Relaxed crystal structures

ScZn12 (I4/mmm), relaxed in r2SCAN+rVV10:
{"group": "I4/mmm", "cell": {"a": 8.621, "c": 5.065}, "sites": [["Sc", "2a", 0, 0, 0], ["Zn", "8f", 0.25, 0.25, 0.25], ["Zn", "8i", 0.3519, 0, 0], ["Zn", "8j", 0.2859, 0.5, 0]]}

ScZn2 (P6/mmm), relaxed in r2SCAN+rVV10:
{"group": "P6/mmm", "cell": {"a": 4.291, "c": 3.178}, "sites": [["Sc", "1a", 0, 0, 0], ["Zn", "2d", "1/3", "2/3", 0.5]]}

ScAg2Zn3 (P4/mmm), relaxed in r2SCAN+rVV10:
{"group": "P4/mmm", "cell": {"a": 3.118, "c": 9.986}, "sites": [["Sc", "1a", 0, 0, 0], ["Zn", "2h", 0.5, 0.5, 0.1872], ["Ag", "2g", 0, 0, 0.3428], ["Zn", "1d", 0.5, 0.5, 0.5]]}

ScMo2Zn5C2 (R-3m), relaxed in r2SCAN+rVV10:
{"group": "R-3m", "cell": {"a": 2.979, "c": 53.683}, "sites": [["Sc", "3a", 0, 0, 0], ["Zn", "6c", 0, 0, 0.09], ["Zn", "6c", 0, 0, 0.2047], ["C", "6c", 0, 0, 0.306], ["Mo", "6c", 0, 0, 0.3825], ["Zn", "3b", 0, 0, 0.5]]}

ScZn10Al2 (Immm), relaxed in r2SCAN+rVV10:
{"group": "Immm", "cell": {"a": 8.601, "b": 8.745, "c": 5.124}, "sites": [["Sc", "2a", 0, 0, 0], ["Zn", "8k", 0.25, 0.25, 0.25], ["Zn", "4e", 0.3509, 0, 0], ["Zn", "4g", 0, 0.3548, 0], ["Al", "4f", 0.2946, 0.5, 0], ["Zn", "4h", 0, 0.2249, 0.5]]}

Sc2Zn5 (P4/mbm), relaxed in r2SCAN+rVV10:
{"group": "P4/mbm", "cell": {"a": 8.996, "c": 3.168}, "sites": [["Sc", "4h", 0.1967, 0.6967, 0.5], ["Zn", "2d", 0, 0.5, 0], ["Zn", "8i", 0.0405, 0.2, 0]]}

ScZn9Sb2 (P321), relaxed in r2SCAN+rVV10:
{"group": "P321", "cell": {"a": 4.504, "c": 12.424}, "sites": [["Sc", "1a", 0, 0, 0], ["Sb", "2d", "1/3", "2/3", 0.1111], ["Zn", "6g", 0.3322, 0.0066, 0.3039], ["Zn", "3f", 0.6665, 0, 0.5]]}

LiScZn4 (Pmmm), relaxed in r2SCAN+rVV10:
{"group": "Pmmm", "cell": {"a": 2.931, "b": 4.35, "c": 7.494}, "sites": [["Sc", "1a", 0, 0, 0], ["Li", "1g", 0, 0.5, 0.5], ["Zn", "2s", 0.5, 0, 0.337], ["Zn", "2t", 0.5, 0.5, 0.1709]]}

LiSc3Zn8 (Pmmm), relaxed in r2SCAN+rVV10:
{"group": "Pmmm", "cell": {"a": 3.083, "b": 4.315, "c": 14.901}, "sites": [["Li", "1a", 0, 0, 0], ["Sc", "2r", 0, 0.5, 0.2481], ["Sc", "1c", 0, 0, 0.5], ["Zn", "2t", 0.5, 0.5, 0.0816], ["Zn", "2s", 0.5, 0, 0.1651], ["Zn", "2s", 0.5, 0, 0.3336], ["Zn", "2t", 0.5, 0.5, 0.4164]]}

CaSc3Zn8 (Pmmm), relaxed in r2SCAN+rVV10:
{"group": "Pmmm", "cell": {"a": 3.223, "b": 4.341, "c": 15.118}, "sites": [["Ca", "1a", 0, 0, 0], ["Sc", "2r", 0, 0.5, 0.2542], ["Sc", "1c", 0, 0, 0.5], ["Zn", "2t", 0.5, 0.5, 0.0904], ["Zn", "2s", 0.5, 0, 0.1747], ["Zn", "2s", 0.5, 0, 0.3375], ["Zn", "2t", 0.5, 0.5, 0.4184]]}
